Relaxed surfaces of Mn13Al4Sb2Si2O28 (C2/m)

Miller indices refer to the conventional cell with roughly a = 5.7 Å, b = 23.3 Å, c = 9.2 Å, beta = 100.8°. A slab's termination, or an adsorbate's site, needn't be the most stable one. Unless it was free, the lattice is the bulk crystal's, which may come from another functional.

A (001) slab with OH added as an adsorbate (4 Al, 1 H, 13 Mn, 29 O, 2 Sb and 2 Si atoms, net moment 4 μB), relaxed in r2SCAN with the first 28 atoms held:
51
Lattice="5.5527 0 0 -2.7763 11.3921 0 0 0 21.4073" pbc="T T F"
O -0.119 3.45 5.948
O 2.656 7.943 5.948
O 0.305 0 6.13
O 2.636 1.356 6.117
O -0.141 10.034 6.114
O 2.937 5.061 6.222
O 0.161 6.331 6.221
Mn 4.66 1.656 6.348
Mn 1.843 3.247 6.354
Mn -0.935 8.144 6.351
Mn 1.882 9.735 6.355
Al -0.864 4.905 6.569
Al 1.912 6.488 6.569
Si -0.911 11.391 6.638
O -0.889 11.388 8.287
O 4.68 1.768 8.419
O 1.692 3.311 8.421
O -0.821 4.756 8.376
O 1.955 6.64 8.376
O -1.086 8.08 8.421
O 1.905 9.632 8.42
Mn 0 0.001 9.454
Mn 2.776 1.617 9.454
Sb 0 3.229 9.454
Mn 2.776 4.857 9.454
Mn 0 6.534 9.454
Sb 2.776 8.165 9.454
Mn 0 9.763 9.454
O 0.876 1.768 10.487
O 3.868 3.317 10.49
O 0.842 4.749 10.508
O 3.605 6.618 10.484
O -1.901 9.631 10.47
O 3.694 0.027 10.562
O 1.12 8.092 10.596
Si 0.916 11.386 12.208
Al 0.892 4.896 12.31
Al 3.679 6.451 12.28
Mn -1.881 9.735 12.54
Mn 0.893 1.645 12.554
Mn 3.731 3.226 12.554
O -0.129 6.328 12.572
Mn 1.008 8.161 12.645
O 0.126 10.009 12.612
O 2.643 5.046 12.663
O 2.467 11.377 12.74
O 2.918 1.336 12.758
O 0.141 3.45 12.946
O 2.916 7.915 12.852
O 0.775 8.228 14.426
H 1.485 7.752 14.872

A (001) slab (4 Al, 13 Mn, 28 O, 2 Sb and 2 Si atoms, net moment 5 μB), relaxed in r2SCAN with the first 28 atoms held:
49
Lattice="5.5527 0 0 -2.7763 11.3921 0 0 0 21.4073" pbc="T T F"
O -0.119 3.45 5.948
O 2.656 7.943 5.948
O 0.305 0 6.13
O 2.636 1.356 6.117
O -0.141 10.034 6.114
O 2.937 5.061 6.222
O 0.161 6.331 6.221
Mn 4.66 1.656 6.348
Mn 1.843 3.247 6.354
Mn -0.935 8.144 6.351
Mn 1.882 9.735 6.355
Al -0.864 4.905 6.569
Al 1.912 6.488 6.569
Si -0.911 11.391 6.638
O -0.889 11.388 8.287
O 4.68 1.768 8.419
O 1.692 3.311 8.421
O -0.821 4.756 8.376
O 1.955 6.64 8.376
O -1.086 8.08 8.421
O 1.905 9.632 8.42
Mn 0 0.001 9.454
Mn 2.776 1.617 9.454
Sb 0 3.229 9.454
Mn 2.776 4.857 9.454
Mn 0 6.534 9.454
Sb 2.776 8.165 9.454
Mn 0 9.763 9.454
O 0.873 1.768 10.489
O 3.861 3.31 10.487
O 0.821 4.755 10.533
O 3.596 6.64 10.532
O 1.085 8.081 10.487
O -1.905 9.632 10.487
O 0.889 11.387 10.621
Al 0.861 4.904 12.342
Al 3.637 6.488 12.342
Si 0.909 11.39 12.271
Mn 0.891 1.656 12.559
Mn 3.708 3.246 12.554
Mn 0.93 8.144 12.557
Mn -1.884 9.735 12.554
O 2.612 5.062 12.69
O -0.165 6.331 12.69
O 5.246 0 12.778
O 2.914 1.355 12.791
O 0.14 10.033 12.795
O 0.116 3.449 12.963
O 2.893 7.944 12.962

A (001) slab (4 Al, 13 Mn, 28 O, 2 Sb and 2 Si atoms, net moment 5 μB), relaxed in HSE06+D4 with the first 28 atoms held:
49
Lattice="5.5527 0 0 -2.7763 11.3921 0 0 0 21.4073" pbc="T T F"
O -0.119 3.45 5.948
O 2.656 7.943 5.948
O 0.305 0 6.13
O 2.636 1.356 6.117
O -0.141 10.034 6.114
O 2.937 5.061 6.222
O 0.161 6.331 6.221
Mn 4.66 1.656 6.348
Mn 1.843 3.247 6.354
Mn -0.935 8.144 6.351
Mn 1.882 9.735 6.355
Al -0.864 4.905 6.569
Al 1.912 6.488 6.569
Si -0.911 11.391 6.638
O -0.889 11.388 8.287
O 4.68 1.768 8.419
O 1.692 3.311 8.421
O -0.821 4.756 8.376
O 1.955 6.64 8.376
O -1.086 8.08 8.421
O 1.905 9.632 8.42
Mn 0 0.001 9.454
Mn 2.776 1.617 9.454
Sb 0 3.229 9.454
Mn 2.776 4.857 9.454
Mn 0 6.534 9.454
Sb 2.776 8.165 9.454
Mn 0 9.763 9.454
O 0.866 1.78 10.478
O 3.874 3.312 10.474
O 0.815 4.747 10.519
O 3.592 6.648 10.519
O 1.098 8.08 10.475
O -1.912 9.619 10.476
O 0.889 11.388 10.614
Si 3.689 -0.001 12.258
Al 0.86 4.906 12.317
Al 3.637 6.487 12.318
Mn 0.896 1.66 12.542
Mn 3.717 3.261 12.536
Mn 0.941 8.131 12.538
Mn -1.879 9.732 12.535
O 2.609 5.065 12.657
O -0.167 6.328 12.658
O 5.249 0 12.76
O 2.923 1.359 12.774
O 0.147 10.032 12.776
O 2.905 7.936 12.95
O 0.128 3.458 12.95

A (001) slab with OH added as an adsorbate (4 Al, 1 H, 13 Mn, 29 O, 2 Sb and 2 Si atoms, net moment 4 μB), relaxed in HSE06+D4 with the first 28 atoms held:
51
Lattice="5.5527 0 0 -2.7763 11.3921 0 0 0 21.4073" pbc="T T F"
O -0.119 3.45 5.948
O 2.656 7.943 5.948
O 0.305 0 6.13
O 2.636 1.356 6.117
O -0.141 10.034 6.114
O 2.937 5.061 6.222
O 0.161 6.331 6.221
Mn 4.66 1.656 6.348
Mn 1.843 3.247 6.354
Mn -0.935 8.144 6.351
Mn 1.882 9.735 6.355
Al -0.864 4.905 6.569
Al 1.912 6.488 6.569
Si -0.911 11.391 6.638
O -0.889 11.388 8.287
O 4.68 1.768 8.419
O 1.692 3.311 8.421
O -0.821 4.756 8.376
O 1.955 6.64 8.376
O -1.086 8.08 8.421
O 1.905 9.632 8.42
Mn 0 0.001 9.454
Mn 2.776 1.617 9.454
Sb 0 3.229 9.454
Mn 2.776 4.857 9.454
Mn 0 6.534 9.454
Sb 2.776 8.165 9.454
Mn 0 9.763 9.454
O 0.868 1.781 10.477
O 3.881 3.317 10.479
O 0.835 4.74 10.496
O 3.598 6.627 10.47
O -1.907 9.617 10.459
O 3.695 0.027 10.555
O 1.134 8.088 10.588
Si 0.922 11.384 12.195
Al 0.884 4.9 12.289
Al 3.67 6.452 12.256
Mn 0.898 1.65 12.537
Mn 3.734 3.241 12.536
O -0.137 6.33 12.535
Mn -1.873 9.732 12.524
O 2.633 5.052 12.634
Mn 1.007 8.145 12.618
O 0.14 10.003 12.59
O 2.926 1.334 12.742
O 2.472 11.377 12.722
O 2.91 7.91 12.83
O 0.147 3.459 12.936
O 0.77 8.2 14.391
H 1.493 7.752 14.838

A (001) slab with OH added as an adsorbate (4 Al, 1 H, 13 Mn, 29 O, 2 Sb and 2 Si atoms, net moment 6 μB), relaxed in r2SCAN+U with the first 14 atoms held:
51
Lattice="5.5762 0 0 -2.7881 11.4484 0 0 0 21.4312" pbc="T T F"
O -0.14 3.48 5.943
O 2.647 7.976 5.943
O 0.308 0.003 6.134
O 2.633 1.363 6.123
O -0.156 10.09 6.122
O 2.951 5.1 6.24
O 0.163 6.356 6.239
Mn 4.672 1.663 6.353
Mn 1.838 3.281 6.358
Mn -0.951 8.174 6.356
Mn 1.883 9.791 6.358
Si 1.868 0.002 6.645
Al -0.871 4.932 6.58
Al 1.917 6.524 6.579
O -0.908 11.436 8.294
O 4.709 1.806 8.414
O 1.684 3.34 8.423
O -0.822 4.783 8.381
O 1.971 6.69 8.38
O -1.103 8.166 8.457
O 1.958 9.683 8.459
Mn 2.778 1.663 9.425
Mn 2.781 4.888 9.447
Mn 0 6.557 9.437
Mn 0.012 0.017 9.477
Sb -0.005 3.252 9.464
Sb 2.787 8.204 9.495
Mn 0 9.811 9.49
O 3.678 0.047 10.524
O 0.872 1.796 10.489
O 3.881 3.342 10.488
O 0.818 4.776 10.538
O 3.611 6.647 10.52
O 1.076 8.1 10.476
O -1.935 9.615 10.65
Si 3.711 -0.001 12.17
Al 0.853 4.906 12.345
Al 3.636 6.483 12.318
Mn 0.868 8.159 12.545
Mn 0.907 1.618 12.577
Mn 3.732 3.26 12.565
O 0.133 10.076 12.585
O 2.489 11.399 12.634
O 2.958 1.342 12.743
O 2.604 5.079 12.691
O -0.195 6.327 12.687
Mn -1.874 9.701 12.672
O 2.862 7.954 12.873
O 0.135 3.446 12.971
O -1.667 9.805 14.472
H 3.249 9.257 14.91

A (001) slab with O added as an adsorbate (4 Al, 13 Mn, 29 O, 2 Sb and 2 Si atoms, net moment 5 μB), relaxed in r2SCAN+U with the first 14 atoms held:
50
Lattice="5.5762 0 0 -2.7881 11.4484 0 0 0 21.4312" pbc="T T F"
O -0.14 3.48 5.943
O 2.647 7.976 5.943
O 0.308 0.003 6.134
O 2.633 1.363 6.123
O -0.156 10.09 6.122
O 2.951 5.1 6.24
O 0.163 6.356 6.239
Mn 4.672 1.663 6.353
Mn 1.838 3.281 6.358
Mn -0.951 8.174 6.356
Mn 1.883 9.791 6.358
Si 1.868 0.002 6.645
Al -0.871 4.932 6.58
Al 1.917 6.524 6.579
O 1.888 -0.001 8.293
O 4.701 1.787 8.422
O 1.696 3.313 8.422
O -0.818 4.776 8.387
O 1.956 6.68 8.394
O -1.124 8.121 8.439
O 1.912 9.672 8.436
Mn -0.018 9.815 9.444
Mn 5.565 0.003 9.453
Mn 2.787 1.644 9.461
Sb 0.007 3.238 9.457
Mn 2.798 4.89 9.456
Mn -0.017 6.554 9.476
Sb 2.766 8.208 9.487
O 0.865 1.769 10.489
O 3.899 3.338 10.495
O 0.869 4.739 10.523
O 1.044 8.139 10.489
O -1.931 9.676 10.513
O 3.674 0.017 10.627
O 3.603 6.704 10.578
Si 3.668 0.052 12.274
Al 0.906 4.885 12.325
Al 3.651 6.519 12.402
Mn 0.515 8.197 12.522
Mn 0.895 1.658 12.569
Mn 3.764 3.309 12.579
O -0.16 6.253 12.596
Mn -1.956 9.888 12.575
O 2.633 5.098 12.725
O 2.526 8.017 12.691
O 5.212 0.048 12.82
O 2.925 1.421 12.785
O 0.082 10.174 12.806
O 0.162 3.458 12.989
O -1.845 7.932 13.638

A (001) slab with O added as an adsorbate (4 Al, 13 Mn, 29 O, 2 Sb and 2 Si atoms, net moment 7 μB), relaxed in r2SCAN+U with the first 14 atoms held:
50
Lattice="5.5762 0 0 -2.7881 11.4484 0 0 0 21.4312" pbc="T T F"
O -0.14 3.48 5.943
O 2.647 7.976 5.943
O 0.308 0.003 6.134
O 2.633 1.363 6.123
O -0.156 10.09 6.122
O 2.951 5.1 6.24
O 0.163 6.356 6.239
Mn 4.672 1.663 6.353
Mn 1.838 3.281 6.358
Mn -0.951 8.174 6.356
Mn 1.883 9.791 6.358
Si 1.868 0.002 6.645
Al -0.871 4.932 6.58
Al 1.917 6.524 6.579
O -0.908 11.437 8.294
O 4.709 1.802 8.415
O 1.685 3.338 8.423
O -0.822 4.781 8.381
O 1.97 6.691 8.381
O -1.104 8.166 8.456
O 1.955 9.682 8.458
Mn 2.778 1.661 9.423
Mn 2.782 4.889 9.449
Mn 0.002 6.558 9.439
Mn 0.011 0.014 9.476
Sb -0.005 3.251 9.463
Sb 2.787 8.207 9.497
Mn -0.002 9.807 9.484
O 3.666 0.039 10.529
O 0.871 1.793 10.488
O 3.881 3.338 10.489
O 0.821 4.774 10.536
O 3.617 6.648 10.516
O 1.078 8.102 10.481
O -1.939 9.627 10.644
Si 0.913 11.447 12.172
Al 0.86 4.908 12.345
Al 3.65 6.488 12.317
Mn 0.901 1.626 12.574
Mn 3.732 3.26 12.565
Mn 0.897 8.146 12.556
O 0.136 10.066 12.603
O 2.481 11.407 12.631
O 2.949 1.337 12.749
O 2.612 5.083 12.685
O -0.183 6.329 12.683
Mn -1.885 9.736 12.68
O 2.89 7.964 12.858
O 0.136 3.449 12.969
O -1.67 9.882 14.392

A (001) slab with O2H added as an adsorbate (4 Al, 1 H, 13 Mn, 30 O, 2 Sb and 2 Si atoms, net moment 6 μB), relaxed in r2SCAN+U with the first 14 atoms held:
52
Lattice="5.5762 0 0 -2.7881 11.4484 0 0 0 21.4312" pbc="T T F"
O -0.14 3.48 5.943
O 2.647 7.976 5.943
O 0.308 0.003 6.134
O 2.633 1.363 6.123
O -0.156 10.09 6.122
O 2.951 5.1 6.24
O 0.163 6.356 6.239
Mn 4.672 1.663 6.353
Mn 1.838 3.281 6.358
Mn -0.951 8.174 6.356
Mn 1.883 9.791 6.358
Si 1.868 0.002 6.645
Al -0.871 4.932 6.58
Al 1.917 6.524 6.579
O -0.908 11.438 8.294
O 4.71 1.797 8.418
O 1.687 3.337 8.423
O -0.821 4.779 8.381
O 1.968 6.691 8.383
O -1.103 8.162 8.455
O 1.954 9.682 8.455
Mn 2.781 1.657 9.426
Mn 0.002 6.56 9.448
Mn 0.009 0.014 9.476
Sb -0.002 3.25 9.462
Mn 2.785 4.888 9.453
Sb 2.787 8.205 9.496
Mn -0.001 9.805 9.475
O 3.662 0.027 10.546
O 0.874 1.791 10.488
O 3.884 3.332 10.489
O 0.824 4.771 10.536
O 3.617 6.649 10.519
O 1.081 8.109 10.488
O -1.932 9.637 10.626
Si 3.703 -0.001 12.189
Al 0.866 4.912 12.344
Al 3.654 6.495 12.325
Mn 0.918 1.642 12.571
Mn 3.74 3.269 12.567
Mn 0.905 8.144 12.57
O 2.489 11.425 12.641
O 2.618 5.084 12.684
O -0.177 6.329 12.676
Mn -1.91 9.76 12.652
O 0.15 10.082 12.669
O 2.961 1.346 12.762
O 2.898 7.967 12.866
O 0.142 3.454 12.972
O -1.883 10.029 14.49
O -0.934 9.132 15.04
H -0.132 9.679 15.005
